Relaxed structures from a DFT study of F on O's site in amorphous InGaZnO4 of low density (5.53 g/cm³)

They can include metastable forms and reference structures, such as a clean host or a free molecule. Learned potentials proposed many of the starting structures, and made any amorphous part.

A periodic cell (24 Ga, 24 In, 96 O and 24 Zn atoms), relaxed in r2SCAN:
168
Lattice="13.1285 0 0 0 13.1285 0 0 0 13.1285" pbc="T T T"
O 1.666 11.804 0.049
Ga 11.531 0.278 0.086
O 2.826 2.287 0.13
Zn 6.184 3.554 0.118
O 7.708 0.115 0.154
O 1.28 7.579 0.265
Zn 0.015 10.687 0.349
Zn 1.481 0.726 0.362
O 11.223 11.532 0.433
In 5.63 9.912 0.533
Ga 6.027 0.388 0.75
O 0.46 4.078 0.77
In 10.026 6.52 0.807
O 6.106 7.983 0.794
Zn 9.812 10.04 0.831
O 2.789 5.353 0.948
O 3.521 9.624 0.88
O 5.186 11.891 1.015
O 12.881 0.993 1.131
O 5.813 5.196 1.109
O 10.742 8.483 1.097
Zn 9.389 2.832 1.222
O 7.964 10.577 1.191
O 10.609 4.452 1.296
Ga 2.111 8.644 1.546
Zn 0.913 6.007 1.598
In 3.202 11.595 1.568
Zn 3.915 1.921 1.877
Zn 12.958 2.611 2.007
O 0.581 9.756 2.02
O 2.63 0.419 2.076
Ga 4.236 5.152 2.11
Zn 12.172 8.461 2.282
O 5.733 1.211 2.368
O 8.772 6.483 2.422
In 6.726 6.948 2.51
O 12.785 6.674 2.831
O 3.9 3.533 2.907
O 2.332 7.641 3.038
O 9.616 2.638 3.094
O 4.776 6.434 3.313
In 7.744 10.78 3.26
Zn 10.827 4.194 3.367
O 12.676 3.578 3.521
O 7.216 8.813 3.525
O 3.008 10.906 3.533
Zn 1.783 0.202 3.786
O 5.876 11.582 3.814
Ga 5.996 0.326 3.947
Zn 1.162 10.299 3.96
O 11.109 8.187 4.191
Ga 3.621 7.512 4.296
O 7.768 0.376 4.418
In 9.367 6.917 4.359
O 1.805 1.925 4.535
Ga 8.844 1.902 4.536
O 9.341 10.998 4.521
O 7.236 6.367 4.582
Ga 12.774 7.314 4.553
Ga 4.433 10.724 4.66
O 0.826 12.052 4.751
O 4.613 0.999 4.946
In 3.66 3.003 4.915
O 10.424 5.239 4.942
Ga 0.582 3.214 4.969
O 0.659 8.785 5.01
O 4.666 8.91 4.965
Zn 10.29 9.55 5.322
Ga 6.97 4.799 5.392
O 7.903 3.172 5.502
O 2.01 4.279 5.52
In 6.715 8.518 5.523
O 5.231 4.314 5.697
Zn 9.059 12.476 5.695
O 9.956 1.057 5.769
O 13.064 6.221 6.009
O 3.132 6.857 6.012
O 8.813 8.196 6.017
O 4.359 11.545 6.301
O 12.528 3.203 6.37
Ga 1.682 5.784 6.456
Ga 4.183 0.35 6.641
O 6.981 10.441 6.582
Ga 1.069 12.318 6.566
In 11.411 4.998 6.789
Zn 0.306 9.381 6.756
O 11.449 9.859 6.821
O 2.392 0.332 7.124
In 11.455 1.587 7.073
O 3.933 2.435 7.094
O 7.669 5.168 7.104
O 12.55 12.926 7.139
Ga 8.251 3.424 7.387
O 6.275 7.728 7.436
O 1.477 10.735 7.383
Ga 5.191 3.749 7.46
O 10.038 3.377 7.694
In 4.374 7.058 7.735
Ga 5.697 11.346 7.668
O 9.314 11.902 7.674
O 10.542 6.693 7.844
In 8.31 6.994 7.818
Zn 11.32 11.632 7.762
Ga 8.303 10.305 7.875
O 5.467 0.073 7.966
Zn 2.313 2.072 7.95
O 6.661 2.869 8.135
O 1.639 5.716 8.327
O 4.581 5.123 8.514
In 11.136 8.653 8.533
O 0.159 8.555 8.607
Zn 2.887 10.263 8.593
O 3.036 8.238 8.778
O 8.997 8.876 8.799
O 0.96 2.545 9.015
O 11.965 4.817 8.975
Ga 1.461 7.38 9.143
O 4.711 10.612 9.101
O 11.397 1.27 9.155
O 7.174 11.037 9.16
Zn 5.89 1.542 9.302
O 11.586 10.627 9.435
Zn 8.399 12.625 9.364
Ga 10.677 5.998 9.71
O 8.757 6.138 9.736
In 10.729 3.1 9.791
In 0.728 4.429 9.851
Zn 5.983 9.48 10.045
Zn 0.276 10.107 9.965
O 4.348 2.49 10.232
O 1.942 10.883 10.234
O 8.72 2.77 10.253
O 6.967 0.4 10.412
In 0.019 1.208 10.357
In 4.327 4.616 10.522
O 11.066 7.651 10.519
Zn 5.528 12.103 10.488
O 0.836 6.836 10.805
O 6.733 7.955 10.757
In 8.805 8.021 10.985
O 9.368 12.523 11.072
O 12.607 3.126 11.176
O 10.435 4.741 11.179
O 2.285 4.466 11.311
In 8.308 4.617 11.303
In 11.019 11.159 11.344
O 1.818 0.802 11.373
O 4.155 6.537 11.41
Ga 2.342 12.121 11.442
O 6.21 4.687 11.493
O 4.073 12.8 11.517
O 12.33 12.859 11.597
Ga 3.799 1.531 11.719
O 6.154 10.626 11.75
In 8.507 1.381 11.802
Ga 12.618 7.711 11.879
O 12.703 9.584 11.854
O 9.371 9.847 11.906
Zn 2.462 6.737 12.143
In 6.057 6.671 12.332
In 7.984 11.435 12.285
O 8.447 6.503 12.494
In 11.82 4.267 12.731
O 5.315 1.818 12.91
O 11.942 6.379 12.925
O 10.331 1.63 13.007
O 8.066 3.187 12.989
Ga 2.099 3.942 13.073
